Relaxed surfaces of Mg2BeB5 (R-3m)

Miller indices refer to the conventional cell with roughly a = 3.0 Å, c = 52.7 Å. A slab's termination, or an adsorbate's site, needn't be the most stable one. Unless it was free, the lattice is the bulk crystal's, which may come from another functional.

A (0001) slab (10 B, 2 Be and 4 Mg atoms), relaxed in RPBE with the first 9 atoms held:
16
Lattice="3.0863 0 0 -1.5432 2.6728 0 0 0 30.2744" pbc="T T F"
B 0 0 6.06
B 1.543 0.891 6.185
Be 0 1.782 6.871
Be 1.543 0.891 8.384
B 0 1.782 9.313
B 0 0 9.444
Mg 1.543 0.891 11.325
B 0 0 13.027
B 0 1.782 13.033
Mg 1.543 0.891 14.824
B 0 0 16.593
B 0 1.782 16.596
Mg 1.543 0.891 18.36
B 0 0 20.159
B 0 1.782 20.156
Mg 1.543 0.891 21.901

A (0001) slab with Cl added as an adsorbate (40 B, 8 Be, 1 Cl and 16 Mg atoms), relaxed in RPBE with the first 28 atoms held:
65
Lattice="6.1727 0 0 -3.0863 5.3457 0 0 0 30.2744" pbc="T T F"
Mg 1.543 0.891 5.874
Mg 4.63 0.891 5.874
Mg 0 3.564 5.874
Mg 3.086 3.564 5.874
B 0 0 7.615
B 3.086 0 7.615
B 0 1.782 7.618
B 3.086 1.782 7.618
B -1.543 2.673 7.615
B 1.543 2.673 7.615
B -1.543 4.455 7.618
B 1.543 4.455 7.618
Mg 1.543 0.891 9.414
Mg 4.63 0.891 9.414
Mg 0 3.564 9.414
Mg 3.086 3.564 9.414
B 0 0 11.181
B 3.086 0 11.181
B 0 1.782 11.178
B 3.086 1.782 11.178
B -1.543 2.673 11.181
B 1.543 2.673 11.181
B -1.543 4.455 11.178
B 1.543 4.455 11.178
Mg 1.543 0.891 12.951
Mg 4.63 0.891 12.951
Mg 0 3.564 12.951
Mg 3.086 3.564 12.951
B 0 0 14.741
B 3.086 0.001 14.744
B 0 1.781 14.733
B 3.087 1.782 14.744
B 1.544 2.673 14.743
B 4.628 2.673 14.744
B -1.544 4.455 14.733
B 1.545 4.455 14.733
Mg -0.001 3.564 16.449
Mg 1.544 0.892 16.451
Mg 4.628 0.892 16.452
Mg 3.087 3.563 16.452
B 0.001 0.001 18.302
B -0.001 1.801 18.348
B -1.528 4.446 18.348
B 1.527 4.447 18.337
B -1.531 2.681 18.385
B 1.53 2.68 18.379
B -0.001 5.332 18.379
B 3.086 1.782 18.482
Be 1.441 0.833 19.409
Be 4.732 0.821 19.413
Be 3.076 3.689 19.413
Be 0.012 3.572 19.513
Be 3.091 1.786 20.656
B 3.076 5.341 21.18
B 4.624 0.877 21.435
B 3.071 3.568 21.435
B 1.56 0.902 21.452
B 1.544 2.704 21.558
B 4.625 2.671 21.56
B 0.012 3.572 21.559
B 0.027 5.332 21.557
Be 0 1.729 22.141
Be -1.59 4.483 22.139
Be 1.666 4.528 22.581
Cl 2.065 4.762 24.448

A (0001) slab (40 B, 8 Be and 16 Mg atoms), relaxed in RPBE with the first 28 atoms held:
64
Lattice="6.1727 0 0 -3.0863 5.3457 0 0 0 30.2744" pbc="T T F"
Mg 1.543 0.891 5.874
Mg 4.63 0.891 5.874
Mg 0 3.564 5.874
Mg 3.086 3.564 5.874
B 0 0 7.615
B 3.086 0 7.615
B 0 1.782 7.618
B 3.086 1.782 7.618
B -1.543 2.673 7.615
B 1.543 2.673 7.615
B -1.543 4.455 7.618
B 1.543 4.455 7.618
Mg 1.543 0.891 9.414
Mg 4.63 0.891 9.414
Mg 0 3.564 9.414
Mg 3.086 3.564 9.414
B 0 0 11.181
B 3.086 0 11.181
B 0 1.782 11.178
B 3.086 1.782 11.178
B -1.543 2.673 11.181
B 1.543 2.673 11.181
B -1.543 4.455 11.178
B 1.543 4.455 11.178
Mg 1.543 0.891 12.951
Mg 4.63 0.891 12.951
Mg 0 3.564 12.951
Mg 3.086 3.564 12.951
B 0 0 14.741
B 3.086 0.001 14.744
B 0 1.781 14.733
B 3.086 1.782 14.746
B 1.544 2.672 14.744
B 4.629 2.672 14.744
B -1.544 4.455 14.733
B 1.544 4.455 14.733
Mg 1.544 0.892 16.443
Mg 4.629 0.891 16.444
Mg 0 3.564 16.438
Mg 3.086 3.563 16.444
B 0.001 0 18.325
B 0 1.8 18.348
B -1.527 4.446 18.348
B 1.528 4.446 18.349
B -1.529 2.681 18.377
B 1.53 2.681 18.376
B 0 5.331 18.376
B 3.087 1.782 18.521
Be 1.446 0.835 19.404
Be 4.728 0.834 19.406
Be 3.086 3.677 19.406
Be 0.001 3.564 19.461
Be 3.087 1.782 20.639
B 0.001 0 21.211
B 1.557 0.899 21.493
B 4.616 0.899 21.494
B 3.087 3.548 21.494
B 0.001 3.564 21.523
B 3.087 0.004 21.613
B 1.547 2.671 21.613
B 4.627 2.672 21.615
Be 0.001 1.75 22.121
Be -1.57 4.471 22.121
Be 1.572 4.471 22.12

A (0001) slab with OH added as an adsorbate (40 B, 8 Be, 1 H, 16 Mg and 1 O atoms), relaxed in RPBE with the first 28 atoms held:
66
Lattice="6.1727 0 0 -3.0863 5.3457 0 0 0 30.2744" pbc="T T F"
Mg 1.543 0.891 5.874
Mg 4.63 0.891 5.874
Mg 0 3.564 5.874
Mg 3.086 3.564 5.874
B 0 0 7.615
B 3.086 0 7.615
B 0 1.782 7.618
B 3.086 1.782 7.618
B -1.543 2.673 7.615
B 1.543 2.673 7.615
B -1.543 4.455 7.618
B 1.543 4.455 7.618
Mg 1.543 0.891 9.414
Mg 4.63 0.891 9.414
Mg 0 3.564 9.414
Mg 3.086 3.564 9.414
B 0 0 11.181
B 3.086 0 11.181
B 0 1.782 11.178
B 3.086 1.782 11.178
B -1.543 2.673 11.181
B 1.543 2.673 11.181
B -1.543 4.455 11.178
B 1.543 4.455 11.178
Mg 1.543 0.891 12.951
Mg 4.63 0.891 12.951
Mg 0 3.564 12.951
Mg 3.086 3.564 12.951
B 3.085 0.001 14.749
B 6.172 0 14.742
B -0.001 1.783 14.729
B 3.085 1.784 14.738
B 1.543 2.674 14.741
B 4.628 2.674 14.742
B -1.545 4.455 14.737
B 1.543 4.455 14.738
Mg 1.54 0.893 16.448
Mg 4.629 0.893 16.445
Mg -0.001 3.563 16.448
Mg 3.085 3.565 16.447
B -0.003 0.009 18.319
B -0.003 1.783 18.322
B -1.54 2.67 18.319
B 1.534 2.671 18.319
B 3.084 0.002 18.396
B 3.084 1.772 18.441
B -1.536 4.462 18.437
B 1.531 4.463 18.443
Be 1.451 0.942 19.44
Be 4.72 0.948 19.448
Be -0.006 3.463 19.439
Be 3.083 3.565 19.355
Be 3.072 1.759 20.921
Be -1.537 4.463 20.934
Be 1.513 4.462 20.914
B 1.513 0.9 21.541
B 4.638 0.9 21.54
B -0.011 3.541 21.541
B 3.072 3.561 21.477
B -0.013 0.027 21.555
B -1.53 2.655 21.553
B 1.503 2.655 21.56
B -0.012 5.343 21.754
Be -0.03 1.772 22.781
O -0.152 1.706 24.247
H 0.467 2.102 24.869

A (0001) slab with OH added as an adsorbate (40 B, 8 Be, 1 H, 16 Mg and 1 O atoms), relaxed in RPBE with the first 36 atoms held:
66
Lattice="6.1727 0 0 -3.0863 5.3457 0 0 0 30.2744" pbc="T T F"
B 0 0 6.06
B 3.086 0 6.06
B -1.543 2.673 6.06
B 1.543 2.673 6.06
B 1.543 0.891 6.185
B 4.63 0.891 6.185
B 0 3.564 6.185
B 3.086 3.564 6.185
Be 0 1.782 6.871
Be 3.086 1.782 6.871
Be -1.543 4.455 6.871
Be 1.543 4.455 6.871
Be 1.543 0.891 8.384
Be 4.63 0.891 8.384
Be 0 3.564 8.384
Be 3.086 3.564 8.384
B 0 1.782 9.313
B 3.086 1.782 9.313
B -1.543 4.455 9.313
B 1.543 4.455 9.313
B 0 0 9.444
B 3.086 0 9.444
B -1.543 2.673 9.444
B 1.543 2.673 9.444
Mg 1.543 0.891 11.325
Mg 4.63 0.891 11.325
Mg 0 3.564 11.325
Mg 3.086 3.564 11.325
B 0 0 13.027
B 3.086 0 13.027
B 0 1.782 13.033
B 3.086 1.782 13.033
B -1.543 2.673 13.027
B 1.543 2.673 13.027
B -1.543 4.455 13.033
B 1.543 4.455 13.033
Mg 1.543 0.891 14.82
Mg 4.63 0.891 14.82
Mg 0 3.564 14.82
Mg 3.086 3.564 14.82
B 0 0 16.589
B 3.086 0 16.59
B 0 1.782 16.585
B 3.086 1.783 16.594
B -1.544 2.673 16.59
B 1.543 2.673 16.59
B -1.544 4.454 16.594
B 1.544 4.454 16.594
Mg 1.541 0.892 18.353
Mg 4.631 0.892 18.353
Mg 0 3.562 18.353
Mg 3.086 3.564 18.364
B 0 1.782 20.105
B 0 0.009 20.153
B 3.086 0 20.153
B 3.086 1.776 20.167
B -1.536 2.669 20.153
B 1.535 2.669 20.153
B -1.538 4.458 20.167
B 1.538 4.458 20.167
Mg 3.086 3.564 21.826
Mg 1.531 0.898 21.899
Mg 4.641 0.898 21.899
Mg 0 3.55 21.899
O -0.001 1.782 23.033
H 0 1.782 24.004

A (0001) slab (40 B, 8 Be and 16 Mg atoms), relaxed in RPBE with the first 28 atoms held:
64
Lattice="6.1727 0 0 -3.0863 5.3457 0 0 0 30.2744" pbc="T T F"
Mg 1.543 0.891 5.874
Mg 4.63 0.891 5.874
Mg 0 3.564 5.874
Mg 3.086 3.564 5.874
B 0 0 7.615
B 3.086 0 7.615
B 0 1.782 7.618
B 3.086 1.782 7.618
B -1.543 2.673 7.615
B 1.543 2.673 7.615
B -1.543 4.455 7.618
B 1.543 4.455 7.618
Mg 1.543 0.891 9.414
Mg 4.63 0.891 9.414
Mg 0 3.564 9.414
Mg 3.086 3.564 9.414
B 0 0 11.181
B 3.086 0 11.181
B 0 1.782 11.178
B 3.086 1.782 11.178
B -1.543 2.673 11.181
B 1.543 2.673 11.181
B -1.543 4.455 11.178
B 1.543 4.455 11.178
Mg 1.543 0.891 12.951
Mg 4.63 0.891 12.951
Mg 0 3.564 12.951
Mg 3.086 3.564 12.951
B -0.001 1.782 14.729
B 3.086 1.783 14.742
B 1.543 2.673 14.744
B 4.628 2.673 14.744
B -1.545 4.454 14.742
B 1.544 4.454 14.742
B 3.086 5.345 14.744
B 3.086 0 14.757
Mg 1.54 0.892 16.435
Mg 4.631 0.892 16.435
Mg -0.001 3.561 16.435
Mg 3.086 3.564 16.435
B -0.001 0.012 18.31
B -0.001 1.781 18.309
B -1.534 2.666 18.31
B 1.531 2.666 18.31
B -0.001 5.345 18.397
B 3.085 1.767 18.479
B -1.533 4.461 18.479
B 1.53 4.461 18.479
Be 3.085 3.563 19.329
Be 1.442 0.948 19.42
Be 4.727 0.948 19.42
Be -0.002 3.449 19.42
Be 3.085 1.759 20.792
Be -1.525 4.465 20.793
Be 1.522 4.466 20.791
B 3.085 3.563 21.498
B 1.548 0.887 21.554
B 4.622 0.887 21.554
B 1.545 2.674 21.569
B 4.625 2.674 21.569
B -0.001 3.571 21.554
B 3.085 5.342 21.569
B -0.002 5.345 21.762
Be -0.001 1.781 22.232
